Relaxed structures: Cmcm KCuO2(010) on I4/mcm KN3(112)

2 cells of KCuO2(010) on 1 of KN3(112), with [001] along [11-1]; the film is strained by +1.8% and −0.4% in the plane and −0.4% along its normal. The learned potential PET-MAD placed the film on the substrate, for up to three pairs of terminations. DFT then relaxed up to 6 Å on each side of the interface, with the rest of the substrate held and the rest of the film rigid, and the same atoms of each slab alone.

The interface (16 Cu, 30 K, 42 N and 32 O atoms), relaxed in r2SCAN+rVV10:
120
Lattice="5.5027 0 0 0 8.5679 0 0 0 53.76" pbc="T T F"
N 0.662 6.427 6.598
N 5.132 0.967 7.202
N 5.136 2.143 7.199
N 5.138 3.32 7.192
K 2.355 4.36 7.165
N 5.174 6.428 7.215
K 2.354 8.493 7.164
N 4.171 6.428 7.839
N 2.657 2.143 8.994
N 1.78 2.145 9.779
K 4.556 4.296 9.84
N 1.808 6.424 9.847
N 1.805 7.598 9.846
K 4.552 8.562 9.843
N 1.808 5.249 9.852
N 0.905 2.145 10.562
N 4.923 6.426 11.807
K 1.251 0 12.548
N 4.003 0.96 12.548
N 4.003 2.142 12.548
N 4.003 3.324 12.548
K 1.251 4.284 12.548
N 4.003 6.426 12.548
N 3.083 6.426 13.29
N 1.587 2.142 14.495
K 3.419 0 15.237
N 0.667 2.142 15.237
K 3.419 4.284 15.237
N 0.667 5.244 15.237
N 0.667 6.426 15.237
N 0.667 7.608 15.237
N 5.25 2.142 15.979
N 3.755 6.426 17.184
K 0.084 0 17.926
N 2.835 0.96 17.926
N 2.835 2.142 17.926
N 2.835 3.324 17.926
K 0.084 4.284 17.926
N 2.835 6.426 17.926
N 1.915 6.426 18.667
N 0.383 2.141 19.965
N 4.978 5.249 20.548
N 4.975 6.426 20.542
N 4.978 7.602 20.548
K 2.297 4.296 20.582
K 2.297 8.554 20.582
N 5.04 2.141 20.779
N 4.189 2.141 21.595
N 2.67 6.425 22.626
N 1.538 6.425 22.963
N 1.577 0.964 23.124
N 1.576 2.141 23.085
N 1.577 3.318 23.123
N 0.432 6.425 23.342
K 4.369 0.004 23.608
K 4.369 4.278 23.606
K 1.795 6.427 25.682
K 1.702 2.143 25.756
O 3.103 0.011 26.58
O 0.388 4.298 26.588
O 3.103 4.275 26.58
O 0.388 8.556 26.588
Cu 1.745 4.295 27.822
Cu 4.496 4.291 27.756
Cu 1.745 8.559 27.822
Cu 4.496 8.562 27.756
O 0.342 4.295 28.992
O 3.148 4.289 28.992
O 0.342 8.558 28.992
O 3.148 8.564 28.992
K 4.493 2.143 30.097
K 4.492 6.426 30.103
K 1.741 0.001 31.24
K 1.741 4.285 31.24
O 3.092 2.135 32.341
O 0.392 2.151 32.34
O 0.392 6.435 32.34
O 3.092 6.419 32.341
Cu 4.493 2.143 33.522
Cu 4.493 6.427 33.522
Cu 1.741 2.144 33.582
Cu 1.741 6.428 33.582
O 0.341 2.13 34.763
O 3.143 2.146 34.763
O 0.341 6.414 34.763
O 3.143 6.43 34.763
K 4.492 4.283 35.864
K 4.492 8.566 35.864
K 1.741 2.143 37.014
K 1.741 6.427 37.014
O 0.392 0.009 38.114
O 0.392 4.293 38.114
O 3.092 4.277 38.115
O 3.092 8.561 38.115
Cu 4.493 0.001 39.295
Cu 4.493 4.285 39.295
Cu 1.741 0.002 39.356
Cu 1.741 4.286 39.356
O 3.143 0.004 40.536
O 0.341 4.272 40.536
O 3.143 4.288 40.536
O 0.341 8.556 40.536
K 4.492 2.141 41.638
K 4.492 6.425 41.638
K 1.746 4.279 42.777
K 1.746 8.563 42.777
O 0.397 2.137 43.875
O 3.083 2.137 43.876
O 0.397 6.421 43.875
O 3.083 6.421 43.876
Cu 4.492 2.135 45.038
Cu 4.492 6.418 45.038
Cu 1.74 2.137 45.119
Cu 1.74 6.421 45.119
O 0.333 2.127 46.282
O 3.147 2.127 46.281
O 0.333 6.411 46.282
O 3.147 6.411 46.281
K 4.488 4.273 47.211
K 4.488 8.556 47.211

The strained slab of Cmcm KCuO2(010) alone (16 Cu, 16 K and 32 O atoms), relaxed in r2SCAN+rVV10:
64
Lattice="5.5027 0 0 0 8.5679 0 0 0 34.56" pbc="T T F"
K 1.714 2.11 6.501
K 1.713 6.394 6.5
O 0.377 4.245 7.431
O 3.056 4.246 7.431
O 0.375 8.529 7.431
O 3.054 8.53 7.431
Cu 4.468 4.263 8.594
Cu 4.466 8.548 8.594
Cu 1.717 4.261 8.676
Cu 1.715 8.546 8.675
O 0.307 4.28 9.837
O 3.126 4.28 9.837
O 0.305 8.565 9.837
O 3.124 8.566 9.837
K 4.467 2.134 10.943
K 4.467 6.419 10.943
K 1.715 0.001 12.081
K 1.715 4.285 12.081
O 3.065 2.135 13.182
O 0.365 2.151 13.181
O 0.365 6.435 13.181
O 3.065 6.419 13.182
Cu 1.715 2.144 14.423
Cu 4.467 2.143 14.363
Cu 1.715 6.428 14.423
Cu 4.467 6.427 14.363
O 0.314 2.13 15.604
O 3.117 2.146 15.604
O 0.314 6.414 15.604
O 3.117 6.43 15.604
K 4.465 4.283 16.706
K 4.465 8.567 16.706
K 1.715 2.143 17.855
K 1.715 6.427 17.855
O 0.365 0.009 18.955
O 0.365 4.293 18.955
O 3.065 4.277 18.956
O 3.065 8.561 18.956
Cu 4.467 0.001 20.136
Cu 4.467 4.285 20.136
Cu 1.715 0.002 20.197
Cu 1.715 4.286 20.197
O 3.117 0.004 21.377
O 0.314 4.272 21.377
O 3.117 4.288 21.377
O 0.314 8.556 21.377
K 4.465 2.141 22.479
K 4.465 6.425 22.479
K 1.72 4.28 23.618
K 1.72 8.564 23.618
O 0.371 2.137 24.716
O 3.056 2.137 24.717
O 0.371 6.421 24.716
O 3.056 6.421 24.717
Cu 4.465 2.135 25.879
Cu 4.465 6.419 25.879
Cu 1.714 2.138 25.96
Cu 1.714 6.422 25.96
O 0.307 2.128 27.123
O 3.12 2.127 27.122
O 0.307 6.412 27.123
O 3.12 6.411 27.122
K 4.462 4.273 28.052
K 4.462 8.557 28.052
